Relaxed structures from a DFT study of interstitial C at the metastable form of the coincidence interface of tetragonal MoSi2(110) with O-terminated α-quartz SiO2(0001)

They can include metastable forms and reference structures, such as a clean host or a free molecule. Learned potentials proposed many of the starting structures, and made any amorphous part.

A slab (CMo47O84Si129, net moment 3.6 μB), relaxed in r2SCAN with the first 48 atoms held:
261
Lattice="13.5521 0 0 6.7438 11.755 0 0 0 35.91" pbc="T T F"
Si 11.629 4.915 14.984
Si 16.412 6.561 15.229
Si 6.897 3.696 15.343
Si 12.889 10.057 15.307
Si 10.749 0.169 15.443
Si 2.037 1.526 15.464
O 11.441 3.391 15.498
Si 7.869 8.209 15.552
O 16.243 5.187 16.089
O 13.506 8.804 16.125
O 2.252 0.127 16.235
O 16.265 7.817 16.206
O 7.321 2.45 16.288
O 6.627 4.956 16.338
O 11.479 5.898 16.261
O 17.121 10.687 16.451
O 12.354 11.065 16.483
O 11.217 1.247 16.599
O 8.364 7.029 16.608
O 7.086 9.258 16.568
O 1.825 2.641 16.655
Si 11.406 2.902 17.094
Si 16.162 5.183 17.779
Si 13.852 8.949 17.808
Si 11.579 5.293 17.901
Si 15.999 10.393 17.863
Si 7.041 2.45 17.971
Si 7.023 5.032 18.02
Si 9.335 6.453 18.048
Si 6.999 10.368 17.986
Si 11.564 10.442 18.001
Si 2.583 2.683 18.193
Mo 13.804 3.891 18.23
Mo 16.165 7.792 18.203
Mo 9.335 11.605 18.162
Mo 18.325 11.553 18.248
Mo 4.813 3.811 18.348
Mo 9.316 3.824 18.268
Si 13.864 6.447 18.31
Mo 7.016 7.773 18.266
Mo 11.55 7.816 18.341
Mo 13.792 11.643 18.301
Si 9.194 1.23 18.445
Si 4.851 1.255 18.372
Si 4.839 6.353 18.38
Si 9.421 9.106 18.389
Si 18.327 9.046 18.489
Si 13.203 1.589 18.633
O 3.879 2.503 6.5
O 10.235 9.239 6.721
O 4.844 1.268 6.784
O 8.738 5.08 6.782
O 5.333 7.551 6.797
O 12.905 1.068 6.862
O 15.03 11.202 6.993
O 15.057 5.231 7.103
O 7.736 10.999 7.829
Si 4.482 2.303 7.988
O 8.232 6.04 7.979
O 17.541 9.388 7.965
Si 13.52 0.512 8.24
Si 9.96 9.832 8.201
O 15.643 4.263 8.251
Si 9.053 4.678 8.316
Si 5.044 8.121 8.28
O 9.098 11.273 8.27
O 16.186 9.049 8.384
Si 15.354 10.522 8.403
O 5.634 3.257 8.569
Si 14.59 5.442 8.641
O 10.538 4.72 8.889
O 6.376 8.697 8.984
O 9.104 8.715 9.006
O 11.325 10.264 8.961
O 12.279 0.006 9.149
O 14.403 1.549 9.116
O 8.249 3.498 9.057
O 13.102 5.117 9.102
O 3.601 1.772 9.21
O 14.003 10.1 9.203
O 4.312 7.109 9.309
O 16.298 11.525 9.263
O 15.155 6.666 9.516
Si 6.761 3.431 9.706
Si 7.73 8.614 9.849
Si 11.732 4.973 9.938
Si 2.191 1.687 9.991
Si 12.584 10.152 9.962
Si 17.696 11.651 10.051
Si 16.591 6.888 10.261
O 6.505 4.807 10.511
O 7.72 7.204 10.64
O 6.719 2.17 10.706
O 2.067 3.1 10.769
O 11.42 6.328 10.762
O 12.421 8.804 10.84
O 10.794 1.25 10.923
O 11.861 3.714 10.942
O 7.771 9.834 10.923
O 17.888 10.366 11.033
O 12.562 11.431 10.963
O 2.282 0.479 11.074
O 3.319 5.498 11.051
O 16.436 8.123 11.304
Si 7.166 5.937 11.452
Si 6.375 0.978 11.726
Si 11.922 7.545 11.7
Si 11.227 2.506 11.811
Si 2.563 4.262 11.754
Si 8.367 10.994 11.862
Si 17.18 9.345 12.06
O 8.472 5.298 12.174
O 14.734 4.814 12.391
O 7.763 0.604 12.495
O 6.014 6.389 12.493
O 9.907 3.071 12.574
O 13.176 7.021 12.579
O 10.684 8.015 12.655
O 7.104 11.533 12.725
O 5.237 1.49 12.77
O 3.619 3.657 12.812
O 9.53 10.407 12.838
O 12.353 1.989 12.863
O 16.081 10.187 12.914
O 18.323 8.711 13.034
Si 9.235 4.379 13.247
Si 14.056 5.913 13.349
Si 5.429 7.358 13.64
Si 15.216 11.386 13.561
Si 13.136 0.826 13.657
Si 4.445 2.579 13.665
Si 10.252 9.216 13.65
O 10.439 5.234 13.93
O 15.244 6.666 14.123
O 13.087 5.095 14.349
O 8.138 3.957 14.356
O 11.607 9.699 14.395
O 9.471 0.507 14.527
O 4.319 6.571 14.508
O 14.037 10.762 14.459
O 18.806 11.71 14.535
O 14.227 1.551 14.611
O 3.371 1.828 14.618
O 5.53 3.379 14.559
O 6.721 7.722 14.56
O 9.173 8.721 14.779
Mo 1.444 1.856 20.426
Si 8.217 3.173 20.429
Si 10.451 4.474 20.375
Si 14.954 4.502 20.422
Si 14.995 7.118 20.446
Si 12.708 8.432 20.437
Si 8.196 11.012 20.416
Si 12.713 10.994 20.434
Si 17.19 11.009 20.417
Si 3.676 0.538 20.474
Si 8.173 0.523 20.536
Mo 10.476 1.847 20.518
Mo 5.932 1.858 20.546
Si 3.693 3.2 20.494
Si 12.692 3.279 20.45
Si 5.944 4.45 20.455
Mo 3.679 5.803 20.537
Mo 8.199 5.8 20.468
Mo 12.717 5.817 20.493
Si 5.954 7.088 20.499
Si 10.467 7.107 20.465
Si 8.16 8.386 20.455
Si 17.173 8.394 20.544
Mo 5.944 9.703 20.539
Mo 14.967 9.703 20.544
Si 12.713 0.451 20.597
Mo 10.432 9.722 20.556
Si 4.831 1.219 22.73
Si 9.358 1.22 22.714
Si 13.866 1.237 22.739
Si 2.545 2.526 22.722
Mo 9.339 3.822 22.738
Mo 13.847 3.823 22.727
Si 7.075 5.131 22.704
Si 11.593 5.148 22.722
Si 4.791 6.427 22.728
Si 9.308 6.425 22.689
Si 13.824 6.45 22.719
Mo 11.579 7.756 22.749
Si 9.323 9.061 22.727
Si 13.842 9.064 22.737
Si 18.357 9.055 22.733
Si 16.073 10.349 22.745
Si 7.072 2.517 22.755
Si 11.587 2.523 22.763
Mo 4.812 3.824 22.758
Si 16.102 5.139 22.751
Mo 7.06 7.742 22.758
Mo 16.094 7.74 22.773
Si 7.058 10.347 22.756
Si 11.579 10.358 22.772
Mo 9.296 11.683 22.759
Mo 13.824 11.67 22.79
Mo 18.341 11.665 22.766
Si 10.463 7.124 24.91
Si 3.674 0.547 24.987
Si 12.701 0.55 25.016
Si 8.207 0.581 25.04
Mo 1.432 1.882 24.99
Mo 5.944 1.874 25.029
Mo 10.487 1.869 25.045
Si 3.704 3.186 25.045
Si 8.219 3.179 24.984
Si 5.929 4.462 25.025
Si 10.473 4.462 24.991
Si 14.966 4.501 25.01
Mo 3.68 5.78 25.001
Mo 8.182 5.786 24.965
Mo 12.707 5.807 24.991
Si 5.927 7.082 25
Si 14.976 7.136 25.016
Si 8.174 8.39 25.002
Si 17.226 8.409 24.987
Mo 5.923 9.698 24.975
Mo 10.42 9.7 25.018
Mo 14.959 9.718 25.019
Si 8.172 11.015 25.009
Si 17.21 11.004 25.04
Si 12.71 3.195 25.081
Si 12.729 8.422 25.105
Si 12.71 11.002 25.077
Si 9.525 6.211 27.007
Si 13.816 1.387 27.139
Si 4.755 1.111 27.24
Si 2.593 2.374 27.228
Si 7.127 2.583 27.242
Mo 9.386 3.813 27.161
Mo 13.897 3.905 27.215
Mo 7.108 7.689 27.17
Mo 11.53 7.74 27.236
Mo 16.134 7.805 27.185
Si 18.4 8.969 27.246
Si 7.011 10.203 27.189
Mo 9.224 11.63 27.207
Mo 18.366 11.654 27.23
Mo 4.818 3.785 27.289
Si 7.086 5.114 27.255
Si 16.166 5.323 27.289
Si 4.821 6.427 27.271
Si 13.901 6.481 27.261
Si 9.273 9.181 27.312
Si 11.496 10.364 27.344
Si 16.04 10.398 27.274
Mo 13.801 11.715 27.259
Si 9.366 1.202 27.413
Si 11.688 5.109 27.372
Mo 11.561 2.51 27.535
Mo 13.784 9.095 27.673
C 9.17 7.575 28.186
Si 2.49 3.802 28.993
Si 7.015 11.743 28.964
Si 5.878 1.92 29.103
Si 8.296 6.223 29.203
Si 12.774 7.163 29.349
Si 14.989 7.743 29.41

A slab (CMo47O84Si129, net moment 3.6 μB), relaxed in r2SCAN with the first 48 atoms held:
261
Lattice="13.5521 0 0 6.7438 11.755 0 0 0 35.91" pbc="T T F"
Si 11.629 4.915 14.984
Si 16.412 6.561 15.229
Si 6.897 3.696 15.343
Si 12.889 10.057 15.307
Si 10.749 0.169 15.443
Si 2.037 1.526 15.464
O 11.441 3.391 15.498
Si 7.869 8.209 15.552
O 16.243 5.187 16.089
O 13.506 8.804 16.125
O 2.252 0.127 16.235
O 16.265 7.817 16.206
O 7.321 2.45 16.288
O 6.627 4.956 16.338
O 11.479 5.898 16.261
O 17.121 10.687 16.451
O 12.354 11.065 16.483
O 11.217 1.247 16.599
O 8.364 7.029 16.608
O 7.086 9.258 16.568
O 1.825 2.641 16.655
Si 11.406 2.902 17.094
Si 16.162 5.183 17.779
Si 13.852 8.949 17.808
Si 11.579 5.293 17.901
Si 15.999 10.393 17.863
Si 7.041 2.45 17.971
Si 7.023 5.032 18.02
Si 9.335 6.453 18.048
Si 6.999 10.368 17.986
Si 11.564 10.442 18.001
Si 2.583 2.683 18.193
Mo 13.804 3.891 18.23
Mo 16.165 7.792 18.203
Mo 9.335 11.605 18.162
Mo 18.325 11.553 18.248
Mo 4.813 3.811 18.348
Mo 9.316 3.824 18.268
Si 13.864 6.447 18.31
Mo 7.016 7.773 18.266
Mo 11.55 7.816 18.341
Mo 13.792 11.643 18.301
Si 9.194 1.23 18.445
Si 4.851 1.255 18.372
Si 4.839 6.353 18.38
Si 9.421 9.106 18.389
Si 18.327 9.046 18.489
Si 13.203 1.589 18.633
O 3.88 2.502 6.499
O 10.236 9.239 6.722
O 4.845 1.267 6.785
O 8.741 5.079 6.781
O 5.328 7.555 6.795
O 12.908 1.068 6.859
O 15.032 11.206 6.994
O 15.058 5.228 7.105
O 7.734 10.998 7.83
Si 4.481 2.303 7.988
O 8.235 6.04 7.977
O 17.542 9.391 7.969
Si 13.52 0.512 8.24
Si 9.96 9.832 8.201
O 15.642 4.261 8.254
Si 9.053 4.677 8.316
Si 5.043 8.123 8.279
O 9.097 11.273 8.269
O 16.185 9.05 8.382
Si 15.353 10.523 8.404
O 5.632 3.258 8.569
Si 14.589 5.442 8.642
O 10.537 4.717 8.892
O 6.376 8.697 8.984
O 9.104 8.716 9.005
O 11.324 10.265 8.962
O 12.277 0.006 9.147
O 14.401 1.548 9.118
O 8.246 3.498 9.055
O 13.101 5.118 9.102
O 3.6 1.772 9.21
O 14.002 10.1 9.202
O 4.311 7.109 9.307
O 16.296 11.525 9.267
O 15.155 6.666 9.516
Si 6.759 3.43 9.706
Si 7.73 8.614 9.849
Si 11.732 4.973 9.939
Si 2.19 1.686 9.991
Si 12.584 10.152 9.962
Si 17.696 11.651 10.051
Si 16.591 6.888 10.26
O 6.504 4.806 10.513
O 7.721 7.202 10.637
O 6.718 2.168 10.704
O 2.067 3.099 10.771
O 11.418 6.328 10.763
O 12.419 8.803 10.839
O 10.794 1.251 10.923
O 11.863 3.714 10.944
O 7.771 9.832 10.924
O 17.889 10.367 11.034
O 12.562 11.43 10.965
O 2.282 0.477 11.073
O 3.319 5.498 11.05
O 16.437 8.123 11.303
Si 7.166 5.938 11.452
Si 6.374 0.978 11.725
Si 11.921 7.545 11.7
Si 11.227 2.506 11.811
Si 2.563 4.262 11.754
Si 8.366 10.993 11.862
Si 17.18 9.345 12.06
O 8.471 5.3 12.175
O 14.733 4.815 12.39
O 7.762 0.606 12.496
O 6.013 6.392 12.492
O 9.907 3.073 12.573
O 13.176 7.021 12.579
O 10.684 8.015 12.655
O 7.104 11.533 12.725
O 5.236 1.49 12.769
O 3.618 3.658 12.813
O 9.529 10.408 12.839
O 12.352 1.988 12.864
O 16.079 10.187 12.912
O 18.322 8.712 13.035
Si 9.235 4.38 13.247
Si 14.056 5.913 13.349
Si 5.428 7.359 13.64
Si 15.215 11.386 13.56
Si 13.136 0.826 13.658
Si 4.445 2.579 13.665
Si 10.252 9.216 13.651
O 10.439 5.234 13.931
O 15.244 6.667 14.123
O 13.087 5.095 14.349
O 8.138 3.956 14.356
O 11.607 9.699 14.395
O 9.471 0.506 14.526
O 4.319 6.571 14.508
O 14.037 10.762 14.459
O 18.806 11.709 14.536
O 14.227 1.551 14.611
O 3.371 1.828 14.618
O 5.531 3.379 14.559
O 6.721 7.722 14.56
O 9.173 8.721 14.78
Mo 1.442 1.857 20.424
Si 8.219 3.178 20.434
Si 10.45 4.476 20.378
Si 14.954 4.503 20.418
Si 14.995 7.119 20.445
Si 12.705 8.431 20.439
Si 8.194 11.012 20.418
Si 12.712 10.994 20.428
Si 17.192 11.009 20.418
Si 3.672 0.537 20.47
Si 8.174 0.526 20.532
Mo 10.476 1.848 20.518
Mo 5.933 1.861 20.543
Si 3.691 3.202 20.491
Si 12.69 3.279 20.451
Si 5.946 4.453 20.455
Mo 3.679 5.804 20.537
Mo 8.199 5.799 20.476
Mo 12.716 5.815 20.494
Si 5.955 7.089 20.501
Si 10.464 7.106 20.468
Si 8.158 8.385 20.459
Si 17.175 8.395 20.545
Mo 5.942 9.705 20.542
Mo 14.968 9.705 20.541
Si 12.712 0.451 20.599
Mo 10.429 9.721 20.553
Si 4.82 1.216 22.712
Si 9.358 1.225 22.711
Si 13.865 1.233 22.741
Si 2.54 2.524 22.718
Mo 13.843 3.823 22.728
Si 7.083 5.141 22.718
Si 11.584 5.149 22.732
Si 16.097 5.143 22.747
Si 4.792 6.433 22.73
Si 9.303 6.429 22.709
Si 13.82 6.453 22.718
Mo 11.577 7.753 22.745
Si 9.319 9.057 22.727
Si 13.843 9.064 22.724
Si 18.362 9.057 22.741
Si 16.077 10.351 22.743
Si 7.072 2.523 22.755
Si 11.581 2.525 22.764
Mo 4.81 3.827 22.755
Mo 9.34 3.822 22.75
Mo 7.057 7.743 22.764
Mo 16.093 7.743 22.771
Si 7.059 10.348 22.764
Si 11.576 10.359 22.76
Mo 9.291 11.686 22.752
Mo 13.826 11.673 22.78
Mo 18.342 11.672 22.775
Si 10.45 7.113 24.941
Si 3.681 0.538 24.993
Si 12.712 0.548 25.037
Si 8.214 0.57 25.014
Mo 1.43 1.876 24.996
Mo 5.929 1.867 24.994
Si 3.678 3.183 25.017
Si 8.232 3.192 24.987
Si 12.718 3.2 25.028
Si 5.907 4.487 24.995
Si 14.962 4.502 25.014
Mo 3.669 5.786 24.99
Mo 8.198 5.785 25.012
Mo 12.697 5.811 24.992
Si 5.941 7.091 25.024
Si 14.97 7.137 25.016
Si 8.182 8.379 25.021
Si 17.233 8.409 24.987
Mo 5.929 9.705 24.989
Mo 10.431 9.702 24.981
Mo 14.967 9.718 25.01
Si 8.184 11.007 25.026
Si 12.703 10.994 25.035
Si 17.223 11.007 25.044
Mo 10.47 1.869 25.069
Si 10.455 4.49 25.059
Si 12.729 8.43 25.057
Si 6.962 2.744 27.061
Si 13.825 1.385 27.169
Si 2.627 2.323 27.233
Mo 4.751 3.784 27.214
Mo 9.28 3.861 27.249
Mo 13.863 3.906 27.195
Si 9.407 6.444 27.228
Mo 7.076 7.662 27.205
Mo 11.584 7.782 27.198
Mo 16.132 7.802 27.184
Si 7.061 10.138 27.217
Si 16.083 10.373 27.25
Mo 9.236 11.6 27.214
Mo 13.825 11.693 27.208
Si 4.812 1.159 27.28
Si 6.928 5.142 27.309
Si 16.125 5.323 27.263
Si 4.774 6.437 27.277
Si 13.895 6.48 27.272
Si 9.354 9.02 27.282
Si 18.404 8.993 27.255
Si 11.504 10.361 27.281
Mo 18.403 11.66 27.258
Mo 11.566 2.605 27.403
Si 11.611 5.202 27.354
Si 9.457 1.135 27.529
Mo 13.81 9.133 27.663
C 7.909 1.767 28.308
Si 2.453 3.792 28.95
Si 7.123 11.686 28.944
Si 8.165 5.902 29.104
Si 6.298 1.724 29.266
Si 12.747 7.229 29.34
Si 14.985 7.738 29.405

A slab (CMo47O84Si129, net moment 3.6 μB), relaxed in r2SCAN with the first 48 atoms held:
261
Lattice="13.5521 0 0 6.7438 11.755 0 0 0 35.91" pbc="T T F"
Si 11.629 4.915 14.984
Si 16.412 6.561 15.229
Si 6.897 3.696 15.343
Si 12.889 10.057 15.307
Si 10.749 0.169 15.443
Si 2.037 1.526 15.464
O 11.441 3.391 15.498
Si 7.869 8.209 15.552
O 16.243 5.187 16.089
O 13.506 8.804 16.125
O 2.252 0.127 16.235
O 16.265 7.817 16.206
O 7.321 2.45 16.288
O 6.627 4.956 16.338
O 11.479 5.898 16.261
O 17.121 10.687 16.451
O 12.354 11.065 16.483
O 11.217 1.247 16.599
O 8.364 7.029 16.608
O 7.086 9.258 16.568
O 1.825 2.641 16.655
Si 11.406 2.902 17.094
Si 16.162 5.183 17.779
Si 13.852 8.949 17.808
Si 11.579 5.293 17.901
Si 15.999 10.393 17.863
Si 7.041 2.45 17.971
Si 7.023 5.032 18.02
Si 9.335 6.453 18.048
Si 6.999 10.368 17.986
Si 11.564 10.442 18.001
Si 2.583 2.683 18.193
Mo 13.804 3.891 18.23
Mo 16.165 7.792 18.203
Mo 9.335 11.605 18.162
Mo 18.325 11.553 18.248
Mo 4.813 3.811 18.348
Mo 9.316 3.824 18.268
Si 13.864 6.447 18.31
Mo 7.016 7.773 18.266
Mo 11.55 7.816 18.341
Mo 13.792 11.643 18.301
Si 9.194 1.23 18.445
Si 4.851 1.255 18.372
Si 4.839 6.353 18.38
Si 9.421 9.106 18.389
Si 18.327 9.046 18.489
Si 13.203 1.589 18.633
O 3.88 2.503 6.5
O 10.236 9.238 6.722
O 4.844 1.267 6.784
O 8.737 5.079 6.781
O 5.331 7.553 6.796
O 12.909 1.065 6.859
O 15.032 11.206 6.994
O 15.058 5.23 7.103
O 7.735 10.997 7.831
Si 4.483 2.303 7.989
O 8.232 6.04 7.977
O 17.542 9.389 7.966
Si 13.52 0.511 8.24
Si 9.96 9.831 8.201
O 15.643 4.262 8.252
Si 9.052 4.679 8.316
Si 5.044 8.122 8.28
O 9.098 11.271 8.27
O 16.186 9.049 8.381
Si 15.354 10.523 8.403
O 5.635 3.256 8.569
Si 14.589 5.442 8.641
O 10.538 4.722 8.889
O 6.376 8.697 8.984
O 9.104 8.714 9.005
O 11.324 10.263 8.962
O 12.278 0.007 9.149
O 14.402 1.548 9.117
O 8.249 3.499 9.057
O 13.102 5.116 9.102
O 3.601 1.773 9.21
O 14.003 10.098 9.202
O 4.311 7.109 9.308
O 16.297 11.524 9.266
O 15.155 6.666 9.516
Si 6.761 3.431 9.706
Si 7.73 8.614 9.85
Si 11.732 4.974 9.938
Si 2.191 1.687 9.991
Si 12.584 10.152 9.962
Si 17.696 11.651 10.052
Si 16.591 6.888 10.26
O 6.504 4.809 10.51
O 7.72 7.205 10.641
O 6.72 2.171 10.707
O 2.067 3.1 10.77
O 11.421 6.329 10.762
O 12.42 8.806 10.841
O 10.794 1.249 10.925
O 11.86 3.714 10.942
O 7.771 9.835 10.922
O 17.89 10.365 11.034
O 12.563 11.433 10.961
O 2.283 0.479 11.074
O 3.32 5.498 11.051
O 16.436 8.124 11.303
Si 7.166 5.937 11.452
Si 6.375 0.979 11.726
Si 11.922 7.546 11.7
Si 11.227 2.506 11.811
Si 2.563 4.262 11.754
Si 8.367 10.994 11.862
Si 17.18 9.345 12.06
O 8.472 5.298 12.173
O 14.734 4.814 12.391
O 7.762 0.604 12.496
O 6.014 6.389 12.494
O 9.907 3.071 12.574
O 13.177 7.021 12.58
O 10.684 8.015 12.656
O 7.104 11.534 12.725
O 5.236 1.489 12.77
O 3.619 3.657 12.812
O 9.53 10.407 12.838
O 12.353 1.99 12.863
O 16.081 10.187 12.913
O 18.323 8.71 13.034
Si 9.235 4.38 13.247
Si 14.056 5.913 13.349
Si 5.429 7.358 13.64
Si 15.216 11.385 13.561
Si 13.136 0.826 13.657
Si 4.445 2.578 13.665
Si 10.252 9.216 13.65
O 10.439 5.234 13.93
O 15.244 6.667 14.124
O 13.086 5.095 14.349
O 8.138 3.957 14.356
O 11.607 9.699 14.395
O 9.471 0.506 14.527
O 4.319 6.57 14.508
O 14.038 10.762 14.459
O 18.806 11.71 14.535
O 14.227 1.551 14.611
O 3.371 1.828 14.618
O 5.53 3.379 14.559
O 6.721 7.722 14.56
O 9.173 8.721 14.779
Mo 1.442 1.856 20.424
Si 8.219 3.175 20.435
Si 12.687 3.279 20.449
Si 10.449 4.475 20.38
Si 14.953 4.501 20.422
Si 14.996 7.119 20.444
Si 12.706 8.432 20.437
Si 8.194 11.012 20.419
Si 12.713 10.995 20.433
Si 17.192 11.01 20.419
Si 3.674 0.539 20.473
Si 8.175 0.527 20.537
Mo 10.475 1.847 20.518
Mo 5.932 1.86 20.545
Si 3.691 3.199 20.492
Si 5.946 4.45 20.456
Mo 3.68 5.804 20.534
Mo 8.198 5.799 20.469
Mo 12.715 5.816 20.49
Si 5.955 7.088 20.501
Si 10.464 7.106 20.465
Si 8.158 8.385 20.46
Si 17.175 8.395 20.545
Mo 5.942 9.702 20.54
Mo 14.969 9.704 20.537
Si 12.712 0.45 20.598
Mo 10.43 9.722 20.554
Si 4.829 1.217 22.727
Si 9.36 1.225 22.726
Si 13.861 1.235 22.742
Si 2.539 2.522 22.728
Mo 9.338 3.824 22.746
Mo 13.844 3.825 22.721
Si 7.083 5.135 22.712
Si 11.587 5.145 22.734
Si 16.099 5.139 22.741
Si 4.792 6.429 22.728
Si 9.305 6.425 22.693
Si 13.823 6.452 22.712
Mo 11.58 7.756 22.742
Si 9.318 9.057 22.729
Si 13.846 9.067 22.724
Si 18.361 9.055 22.743
Si 16.074 10.353 22.738
Si 7.074 2.518 22.758
Si 11.584 2.526 22.766
Mo 4.809 3.824 22.755
Mo 7.058 7.74 22.763
Mo 16.095 7.741 22.771
Si 7.055 10.345 22.763
Si 11.579 10.362 22.764
Mo 9.291 11.683 22.753
Mo 13.826 11.671 22.784
Mo 18.342 11.665 22.767
Si 10.457 7.109 24.92
Si 3.666 0.543 24.987
Si 12.705 0.545 25.039
Si 8.211 0.586 25.035
Mo 1.422 1.885 24.987
Mo 5.936 1.872 25.021
Mo 10.484 1.875 25.041
Si 3.687 3.175 25.035
Si 8.226 3.194 25.005
Si 5.912 4.452 24.992
Si 10.466 4.477 25.048
Si 14.956 4.497 24.979
Mo 3.674 5.775 24.991
Mo 8.197 5.779 24.991
Mo 12.707 5.814 24.982
Si 5.942 7.072 25.021
Si 14.97 7.135 25.015
Si 8.175 8.37 25.026
Si 12.731 8.432 25.045
Si 17.23 8.404 24.988
Mo 5.925 9.686 24.995
Mo 10.424 9.702 24.985
Mo 14.969 9.722 25.009
Si 8.169 11.006 25.014
Si 17.215 11.013 25.015
Si 12.688 3.188 25.086
Si 12.711 11.005 25.067
Si 4.752 1.101 27.246
Si 13.86 1.346 27.216
Si 2.582 2.347 27.236
Si 7.115 2.549 27.233
Mo 13.892 3.906 27.183
Si 7.009 5.028 27.171
Si 9.4 6.486 27.161
Mo 7.08 7.608 27.242
Mo 11.575 7.788 27.189
Mo 16.123 7.797 27.181
Si 18.377 8.99 27.247
Si 7.058 10.124 27.249
Mo 9.222 11.614 27.18
Mo 18.401 11.608 27.242
Mo 13.807 11.708 27.247
Si 9.418 1.285 27.307
Mo 4.785 3.767 27.27
Mo 9.325 3.904 27.255
Si 11.637 5.18 27.319
Si 16.144 5.309 27.262
Si 4.777 6.412 27.255
Si 13.89 6.471 27.271
Si 9.339 9.044 27.27
Si 11.482 10.357 27.299
Si 16.06 10.403 27.256
Mo 13.798 9.131 27.63
Mo 11.669 2.582 27.712
C 12.554 1.093 28.721
Si 2.472 3.8 28.976
Si 8.158 5.839 29.022
Si 5.877 1.929 29.105
Si 7.088 11.63 29.123
Si 12.738 7.264 29.324
Si 14.972 7.742 29.395
